Relaxed structures from a DFT study of SiFCH3 adsorbed on Ru/Si-terminated CsCl-type RuSi(110)

They can include metastable forms and reference structures, such as a clean host or a free molecule. Learned potentials proposed many of the starting structures, and made any amorphous part.

A slab (CFH3Ru32Si33), relaxed in rev-vdW-DF2 with the first 32 atoms held:
70
Lattice="10.1525 0 0 -3.3842 9.5719 0 0 0 22.5" pbc="T T F"
Ru 0.846 1.196 6
Si 3.384 1.196 6
Ru 5.922 1.196 6
Si 8.46 1.196 6
Si 0 3.59 6
Ru 2.538 3.59 6
Si 5.076 3.59 6
Ru 7.614 3.59 6
Ru -0.846 5.982 6
Si 1.692 5.982 6
Ru 4.23 5.982 6
Si 6.768 5.982 6
Si -1.692 8.375 6
Ru 0.846 8.375 6
Si 3.384 8.375 6
Ru 5.922 8.375 6
Si 0 0 8.072
Ru 2.538 0 8.072
Si 5.076 0 8.072
Ru 7.614 0 8.072
Ru -0.846 2.393 8.072
Si 1.692 2.393 8.072
Ru 4.23 2.393 8.072
Si 6.768 2.393 8.072
Si -1.692 4.786 8.072
Ru 0.846 4.786 8.072
Si 3.384 4.786 8.072
Ru 5.922 4.786 8.072
Ru -2.538 7.179 8.072
Si 0 7.179 8.072
Ru 2.538 7.179 8.072
Si 5.076 7.179 8.072
Ru 0.862 1.189 10.11
Ru 5.92 1.198 10.089
Ru 2.541 3.587 10.089
Ru 7.612 3.591 10.089
Ru -0.863 5.99 10.11
Ru 4.233 5.981 10.089
Ru 0.834 8.389 10.109
Ru 5.935 8.363 10.11
Si 3.404 1.226 10.151
Si 8.449 1.204 10.178
Si 0 3.589 10.183
Si 5.076 3.589 10.19
Si 1.704 5.974 10.177
Si 6.748 5.954 10.152
Si -1.693 8.376 10.224
Si 3.385 8.376 10.183
Ru 7.593 0.007 12.124
Ru 4.22 2.38 12.125
Ru 9.293 2.411 12.124
Ru 0.86 4.769 12.124
Ru 5.931 4.8 12.125
Ru 2.559 7.172 12.123
Si 10.098 0.039 12.191
Si 0.053 7.141 12.176
Ru -2.526 7.195 12.21
Ru -0.857 9.555 12.21
Si 1.679 2.368 12.314
Si 6.762 2.397 12.271
Si -1.679 4.811 12.315
Si 3.39 4.782 12.271
Si 5.096 7.2 12.315
Si 1.673 9.551 12.315
Si -1.698 8.38 14.183
H 0.18 7.018 15.133
F -2.817 9.178 15.07
C -0.64 7.629 15.536
H -1.273 6.998 16.179
H -0.215 8.434 16.155

A slab (CFH3Ru32Si33), relaxed in rev-vdW-DF2 with the first 32 atoms held:
70
Lattice="10.1525 0 0 -3.3842 9.5719 0 0 0 22.5" pbc="T T F"
Ru 0.846 1.196 6
Si 3.384 1.196 6
Ru 5.922 1.196 6
Si 8.46 1.196 6
Si 0 3.59 6
Ru 2.538 3.59 6
Si 5.076 3.59 6
Ru 7.614 3.59 6
Ru -0.846 5.982 6
Si 1.692 5.982 6
Ru 4.23 5.982 6
Si 6.768 5.982 6
Si -1.692 8.375 6
Ru 0.846 8.375 6
Si 3.384 8.375 6
Ru 5.922 8.375 6
Si 0 0 8.072
Ru 2.538 0 8.072
Si 5.076 0 8.072
Ru 7.614 0 8.072
Ru -0.846 2.393 8.072
Si 1.692 2.393 8.072
Ru 4.23 2.393 8.072
Si 6.768 2.393 8.072
Si -1.692 4.786 8.072
Ru 0.846 4.786 8.072
Si 3.384 4.786 8.072
Ru 5.922 4.786 8.072
Ru -2.538 7.179 8.072
Si 0 7.179 8.072
Ru 2.538 7.179 8.072
Si 5.076 7.179 8.072
Ru 0.849 1.194 10.089
Ru 5.92 1.198 10.089
Ru 2.541 3.587 10.089
Ru 7.598 3.597 10.11
Ru -0.859 5.996 10.11
Ru 4.242 5.97 10.11
Ru 0.843 8.377 10.089
Ru 5.938 8.368 10.11
Si 3.384 1.196 10.19
Si 8.46 1.196 10.183
Si 0.012 3.581 10.177
Si 5.055 3.561 10.151
Si 1.693 5.983 10.183
Si 6.767 5.983 10.224
Si -1.672 8.405 10.152
Si 3.373 8.383 10.178
Ru 7.601 0.017 12.124
Ru -0.833 2.376 12.124
Ru 4.239 2.407 12.124
Ru 0.866 4.779 12.124
Ru 2.517 7.186 12.124
Ru -0.856 9.558 12.125
Si -1.639 4.749 12.177
Ru 5.934 4.802 12.21
Si 5.021 7.218 12.191
Ru 7.604 7.161 12.211
Si 5.07 0.004 12.271
Si 1.698 2.389 12.271
Si 6.781 2.418 12.315
Si 3.403 4.807 12.314
Si -0.02 7.158 12.315
Si 6.755 9.547 12.314
Si 6.758 5.988 14.184
H -1.515 4.63 15.137
F 5.636 6.785 15.068
C 7.811 5.233 15.538
H 7.179 4.594 16.174
H -1.926 6.037 16.165

A slab (CFH3Ru32Si33), relaxed in rev-vdW-DF2 with the first 32 atoms held:
70
Lattice="10.1525 0 0 -3.3842 9.5719 0 0 0 22.5" pbc="T T F"
Ru 0.846 1.196 6
Si 3.384 1.196 6
Ru 5.922 1.196 6
Si 8.46 1.196 6
Si 0 3.59 6
Ru 2.538 3.59 6
Si 5.076 3.59 6
Ru 7.614 3.59 6
Ru -0.846 5.982 6
Si 1.692 5.982 6
Ru 4.23 5.982 6
Si 6.768 5.982 6
Si -1.692 8.375 6
Ru 0.846 8.375 6
Si 3.384 8.375 6
Ru 5.922 8.375 6
Si 0 0 8.072
Ru 2.538 0 8.072
Si 5.076 0 8.072
Ru 7.614 0 8.072
Ru -0.846 2.393 8.072
Si 1.692 2.393 8.072
Ru 4.23 2.393 8.072
Si 6.768 2.393 8.072
Si -1.692 4.786 8.072
Ru 0.846 4.786 8.072
Si 3.384 4.786 8.072
Ru 5.922 4.786 8.072
Ru -2.538 7.179 8.072
Si 0 7.179 8.072
Ru 2.538 7.179 8.072
Si 5.076 7.179 8.072
Ru 0.805 1.226 10.133
Ru 5.919 1.203 10.095
Ru 2.541 3.584 10.095
Ru 7.656 3.561 10.132
Ru -0.852 5.984 10.095
Ru 4.229 5.983 10.082
Ru 0.847 8.374 10.082
Ru 5.93 8.374 10.095
Si 3.388 1.196 10.183
Si 8.443 1.172 10.178
Si 0.019 3.616 10.174
Si 5.071 3.59 10.182
Si 1.695 5.986 10.178
Si 6.767 5.986 10.183
Si -1.69 8.371 10.182
Si 3.38 8.37 10.174
Ru 4.229 2.394 12.139
Ru 0.854 4.798 12.121
Ru 5.915 4.789 12.114
Ru -2.537 7.178 12.139
Ru 2.538 7.18 12.12
Ru -0.841 9.567 12.114
Ru 4.218 9.555 12.118
Si 1.706 2.388 12.246
Si 6.75 2.396 12.242
Si 8.451 4.798 12.246
Si -3.376 9.556 12.243
Ru -0.846 2.394 12.269
Si 3.394 4.796 12.286
Si 0.006 7.192 12.286
Si 5.072 7.166 12.286
Si 1.681 9.563 12.286
Si 9.269 2.341 14.511
H 7.874 0.429 15.229
F -0.105 3.398 15.454
C 8.438 1.218 15.745
H 9.193 0.759 16.404
H 7.753 1.802 16.38
